Relaxed structures from a DFT study of one Al atom on free-standing monolayer h-BN with a single B vacancy, at 6% biaxial tension

They can include metastable forms and reference structures, such as a clean host or a free molecule. Learned potentials proposed many of the starting structures, and made any amorphous part.

A slab (AlB35N36), relaxed in r2SCAN+rVV10:
72
Lattice="15.8962 0 0 -7.9481 13.7665 0 0 0 14" pbc="T T F"
Al -0.001 0 6.998
B 7.947 0.001 7.002
B 10.553 -0.001 6.996
N 2.667 1.541 7.001
N 5.313 1.532 7.005
N 7.947 1.531 7.002
N 10.58 1.532 6.997
N 13.227 1.541 6.994
N -0.001 1.777 6.996
B 3.983 2.301 7.003
B 6.627 2.298 7.004
B 9.266 2.298 7
B 11.911 2.301 6.995
B -1.346 2.401 6.994
B 1.343 2.401 6.998
N 3.982 3.837 7.002
N 6.626 3.826 7.004
N 9.268 3.826 7.002
N 11.912 3.837 6.997
N -1.352 3.9 6.995
N 1.349 3.9 6.997
B -2.67 4.627 6.997
B -0.001 4.639 6.996
B 2.668 4.627 6.999
B 5.303 4.592 7.003
B 7.947 4.589 7.004
B 10.59 4.592 7
N -2.658 6.139 6.999
N -0.001 6.147 6.997
N 2.655 6.139 6.999
N 5.299 6.118 7.003
N 7.947 6.114 7.005
N 10.595 6.118 7.003
B -1.329 6.898 6.999
B 1.326 6.898 6.998
B 3.973 6.883 7.001
B 6.623 6.877 7.004
B 9.271 6.877 7.005
B 11.92 6.883 7.002
N -3.961 8.397 7.005
N -1.322 8.416 7.002
N 1.319 8.416 6.999
N 3.958 8.397 7
N 6.616 8.398 7.003
N 9.278 8.398 7.005
B -5.277 9.142 7.006
B 5.275 9.142 7
B -2.64 9.168 7.004
B -0.001 9.178 7.001
B 2.637 9.168 6.999
B 7.947 9.166 7.004
N -5.248 10.647 7.006
N 5.245 10.647 6.998
N -2.626 10.693 7.006
N -0.001 10.703 7.001
N 2.623 10.693 6.998
N 7.947 10.685 7.002
B -6.543 11.401 7.003
B -3.932 11.447 7.006
B 3.929 11.447 6.997
B 6.54 11.402 6.998
B -1.312 11.468 7.004
B 1.309 11.468 6.999
N -6.411 12.878 7.002
N 6.409 12.878 6.996
N -3.897 12.986 7.005
N -1.305 12.998 7.004
N 1.302 12.998 6.999
N 3.894 12.986 6.995
B -5.198 13.73 7.003
B 5.195 13.73 6.995
B -2.608 13.765 7.005

A slab (B35N36, net moment 1 μB), relaxed in r2SCAN+rVV10:
71
Lattice="15.8962 0 0 -7.9481 13.7665 0 0 0 14" pbc="T T F"
B 2.745 0.006 0.015
B 5.346 0.005 0.017
B 7.958 0.007 0.017
B 10.569 0.007 0.015
B 13.171 0.011 0.014
N 2.678 1.547 0.015
N 5.322 1.539 0.017
N 7.957 1.537 0.017
N 10.591 1.54 0.016
N 13.232 1.551 0.015
N 0.004 1.899 0.013
B 3.998 2.309 0.017
B 6.638 2.304 0.017
B 9.275 2.305 0.016
B 11.913 2.312 0.016
B -1.363 2.38 0.015
B 1.377 2.376 0.014
N 3.993 3.841 0.017
N 6.636 3.832 0.017
N 9.277 3.832 0.016
N 11.919 3.843 0.016
N -1.341 3.904 0.016
N 1.356 3.901 0.016
B -2.661 4.63 0.017
B 0.008 4.642 0.017
B 2.677 4.628 0.017
B 5.314 4.597 0.017
B 7.957 4.594 0.017
B 10.599 4.598 0.016
N -2.647 6.144 0.017
N 2.665 6.143 0.017
N 5.309 6.123 0.017
N 7.957 6.119 0.016
N 10.605 6.123 0.017
N 0.009 6.152 0.017
B -3.966 6.889 0.017
B -1.317 6.903 0.017
B 1.336 6.903 0.017
B 3.985 6.889 0.017
B 6.633 6.881 0.016
B 9.281 6.881 0.016
N -3.952 8.404 0.017
N -1.311 8.422 0.017
N 1.331 8.422 0.017
N 3.972 8.405 0.016
N 6.629 8.403 0.016
N 9.287 8.402 0.016
B -5.269 9.148 0.017
B -2.629 9.175 0.017
B 0.01 9.184 0.017
B 2.649 9.176 0.016
B 5.29 9.151 0.015
B 7.958 9.162 0.016
N -5.239 10.654 0.016
N -2.616 10.7 0.017
N 0.01 10.709 0.017
N 2.638 10.701 0.016
N 5.262 10.659 0.015
N 7.959 10.685 0.015
B -6.569 11.397 0.015
B 6.594 11.402 0.014
B -3.925 11.454 0.017
B -1.302 11.473 0.017
B 1.323 11.474 0.016
B 3.946 11.457 0.015
N -6.302 12.821 0.013
N 6.327 12.831 0.013
N -3.893 12.992 0.016
N -1.297 13.004 0.017
N 1.316 13.004 0.016
N 3.913 12.994 0.015
